Relaxed structures: LaAl2C2

In LaAl2C2, every C atom was replaced by B or Si. Each began in the structure of LaAl2C2, and the atoms and the lattice relaxed within its symmetry.

LaAl2C2 (P-3m1), relaxed in vdW-DF-cx (VASP):
{"group": "P-3m1", "cell": {"a": 3.497, "c": 6.555}, "sites": [["Al", "2d", "1/3", "2/3", 0.3694], ["C", "2d", "1/3", "2/3", 0.6986], ["La", "1a", 0, 0, 0]]}

LaAl2C2 (P-3m1), relaxed in rMS-RPBEl (VASP):
{"group": "P-3m1", "cell": {"a": 3.517, "c": 6.586}, "sites": [["Al", "2d", "1/3", "2/3", 0.3697], ["C", "2d", "1/3", "2/3", 0.6978], ["La", "1a", 0, 0, 0]]}

LaAl2C2 (P-3m1), relaxed in r2SCAN+D3(BJ) (GPAW):
{"group": "P-3m1", "cell": {"a": 3.487, "c": 6.581}, "sites": [["Al", "2d", "1/3", "2/3", 0.3711], ["C", "2d", "1/3", "2/3", 0.696], ["La", "1a", 0, 0, 0]]}

LaAl2C2 (P-3m1), relaxed in HSE06 (our DFT code):
{"group": "P-3m1", "cell": {"a": 3.498, "c": 6.549}, "sites": [["Al", "2d", "1/3", "2/3", 0.3711], ["C", "2d", "1/3", "2/3", 0.6971], ["La", "1a", 0, 0, 0]]}

LaAl2B2 (P-3m1), relaxed in r2SCAN (our DFT code):
{"group": "P-3m1", "cell": {"a": 3.782, "c": 6.669}, "sites": [["Al", "2d", "1/3", "2/3", 0.3731], ["B", "2d", "1/3", "2/3", 0.7148], ["La", "1a", 0, 0, 0]]}

LaAl2B2 (P-3m1), relaxed in PBEsol (our DFT code):
{"group": "P-3m1", "cell": {"a": 3.752, "c": 6.607}, "sites": [["Al", "2d", "1/3", "2/3", 0.3698], ["B", "2d", "1/3", "2/3", 0.7166], ["La", "1a", 0, 0, 0]]}

LaAl2B2 (P-3m1), relaxed in vdW-DF-cx (VASP):
{"group": "P-3m1", "cell": {"a": 3.765, "c": 6.631}, "sites": [["Al", "2d", "1/3", "2/3", 0.3698], ["B", "2d", "1/3", "2/3", 0.7169], ["La", "1a", 0, 0, 0]]}

LaAl2B2 (P-3m1), relaxed in rMS-RPBEl (VASP):
{"group": "P-3m1", "cell": {"a": 3.794, "c": 6.661}, "sites": [["Al", "2d", "1/3", "2/3", 0.37], ["B", "2d", "1/3", "2/3", 0.7167], ["La", "1a", 0, 0, 0]]}

LaAl2B2 (P-3m1), relaxed in r2SCAN+D3(BJ) (GPAW):
{"group": "P-3m1", "cell": {"a": 3.766, "c": 6.645}, "sites": [["Al", "2d", "1/3", "2/3", 0.3729], ["B", "2d", "1/3", "2/3", 0.7151], ["La", "1a", 0, 0, 0]]}

LaAl2B2 (P-3m1), relaxed in HSE06 (our DFT code):
{"group": "P-3m1", "cell": {"a": 3.781, "c": 6.63}, "sites": [["Al", "2d", "1/3", "2/3", 0.3716], ["B", "2d", "1/3", "2/3", 0.7165], ["La", "1a", 0, 0, 0]]}

LaAl2Si2 (P-3m1), relaxed in vdW-DF-cx (VASP):
{"group": "P-3m1", "cell": {"a": 4.22, "c": 6.952}, "sites": [["Al", "2d", "1/3", "2/3", 0.3626], ["La", "1a", 0, 0, 0], ["Si", "2d", "1/3", "2/3", 0.7292]]}

LaAl2Si2 (P-3m1), relaxed in rMS-RPBEl (VASP):
{"group": "P-3m1", "cell": {"a": 4.244, "c": 7.012}, "sites": [["Al", "2d", "1/3", "2/3", 0.3618], ["La", "1a", 0, 0, 0], ["Si", "2d", "1/3", "2/3", 0.7264]]}

LaAl2Si2 (P-3m1), relaxed in r2SCAN+D3(BJ) (GPAW):
{"group": "P-3m1", "cell": {"a": 4.202, "c": 7.021}, "sites": [["Al", "2d", "1/3", "2/3", 0.3658], ["La", "1a", 0, 0, 0], ["Si", "2d", "1/3", "2/3", 0.726]]}

LaAl2Si2 (P-3m1), relaxed in HSE06 (our DFT code):
{"group": "P-3m1", "cell": {"a": 4.231, "c": 6.98}, "sites": [["Al", "2d", "1/3", "2/3", 0.3632], ["La", "1a", 0, 0, 0], ["Si", "2d", "1/3", "2/3", 0.7257]]}

LaAl2B2 (P-3m1), held on the lattice of LaAl2C2, relaxed in r2SCAN (our DFT code):
{"group": "P-3m1", "cell": {"a": 3.499, "c": 6.604}, "sites": [["Al", "2d", "1/3", "2/3", 0.3749], ["B", "2d", "1/3", "2/3", 0.7139], ["La", "1a", 0, 0, 0]]}

LaAl2B2 (P-3m1), held on the lattice of LaAl2C2, relaxed in PBEsol (our DFT code):
{"group": "P-3m1", "cell": {"a": 3.489, "c": 6.528}, "sites": [["Al", "2d", "1/3", "2/3", 0.3725], ["B", "2d", "1/3", "2/3", 0.7161], ["La", "1a", 0, 0, 0]]}

LaAl2B2 (P-3m1), held on the lattice of LaAl2C2, relaxed in vdW-DF-cx (VASP):
{"group": "P-3m1", "cell": {"a": 3.498, "c": 6.553}, "sites": [["Al", "2d", "1/3", "2/3", 0.3726], ["B", "2d", "1/3", "2/3", 0.716], ["La", "1a", 0, 0, 0]]}

LaAl2B2 (P-3m1), held on the lattice of LaAl2C2, relaxed in rMS-RPBEl (VASP):
{"group": "P-3m1", "cell": {"a": 3.517, "c": 6.586}, "sites": [["Al", "2d", "1/3", "2/3", 0.3724], ["B", "2d", "1/3", "2/3", 0.7162], ["La", "1a", 0, 0, 0]]}

LaAl2B2 (P-3m1), held on the lattice of LaAl2C2, relaxed in r2SCAN+D3(BJ) (GPAW):
{"group": "P-3m1", "cell": {"a": 3.487, "c": 6.58}, "sites": [["Al", "2d", "1/3", "2/3", 0.3748], ["B", "2d", "1/3", "2/3", 0.7143], ["La", "1a", 0, 0, 0]]}

LaAl2B2 (P-3m1), held on the lattice of LaAl2C2, relaxed in HSE06 (our DFT code):
{"group": "P-3m1", "cell": {"a": 3.498, "c": 6.549}, "sites": [["Al", "2d", "1/3", "2/3", 0.3738], ["B", "2d", "1/3", "2/3", 0.7154], ["La", "1a", 0, 0, 0]]}
